Relaxed surfaces of YZr3N4 (Cmmm)

Miller indices refer to the conventional cell with roughly a = 6.6 Å, b = 9.3 Å, c = 3.3 Å. A slab's termination, or an adsorbate's site, needn't be the most stable one. Unless it was free, the lattice is the bulk crystal's, which may come from another functional.

A (201) slab with O added as an adsorbate (16 N, 1 O, 4 Y and 12 Zr atoms), relaxed in r2SCAN with the first 16 atoms held:
33
Lattice="6.5785 0 0 -0.0012 6.5785 0 0 0 22.387" pbc="T T F"
Y 1.637 1.637 6.398
N 3.33 3.331 6.449
N 6.521 6.523 6.407
N 6.534 3.327 6.501
N 3.326 6.534 6.501
Zr 4.917 1.657 6.62
Zr 1.656 4.917 6.62
Zr 4.932 4.933 6.579
N 4.901 4.902 8.646
N 1.68 1.681 8.703
N 4.906 1.674 8.709
N 1.673 4.906 8.709
Y 0.013 0.013 8.828
Zr 3.276 3.277 8.817
Zr 3.264 0.029 8.867
Zr 0.029 3.264 8.867
Zr 1.661 1.695 11.082
Zr 4.925 1.718 11.065
Zr 1.668 4.886 11.062
Y 4.93 4.892 11.107
N 0.019 0.046 11.232
N 3.283 0.047 11.18
N 0.036 3.265 11.228
N 3.254 3.259 11.209
N 1.651 5.115 13.224
Zr 0.028 0.023 13.302
Zr 3.303 0.029 13.255
N 1.647 1.495 13.253
N 4.961 1.63 13.422
N 4.969 5.011 13.517
Zr 0.037 3.311 13.624
Y 3.122 3.314 13.805
O 1.217 3.315 15.109

A (201) slab (16 N, 4 Y and 12 Zr atoms), relaxed in r2SCAN with the first 16 atoms held:
32
Lattice="6.5785 0 0 -0.0012 6.5785 0 0 0 22.387" pbc="T T F"
Y 1.637 1.637 6.398
N 3.33 3.331 6.449
N 6.521 6.523 6.407
N 6.534 3.327 6.501
N 3.326 6.534 6.501
Zr 4.917 1.657 6.62
Zr 1.656 4.917 6.62
Zr 4.932 4.933 6.579
N 4.901 4.902 8.646
N 1.68 1.681 8.703
N 4.906 1.674 8.709
N 1.673 4.906 8.709
Y 0.013 0.013 8.828
Zr 3.276 3.277 8.817
Zr 3.264 0.029 8.867
Zr 0.029 3.264 8.867
Zr 4.91 1.673 11.02
Zr 1.672 4.91 11.02
Zr 1.663 1.663 11.066
Y 4.925 4.927 11.057
N 3.261 0.034 11.195
N 0.033 3.261 11.196
N 3.257 3.258 11.193
N 0.038 0.039 11.256
Zr 0.005 0.006 13.315
Zr 3.281 0.022 13.274
Zr 0.02 3.282 13.275
N 1.607 1.608 13.437
N 4.983 1.612 13.391
N 1.611 4.984 13.391
Y 3.301 3.302 13.492
N 4.992 4.994 13.477
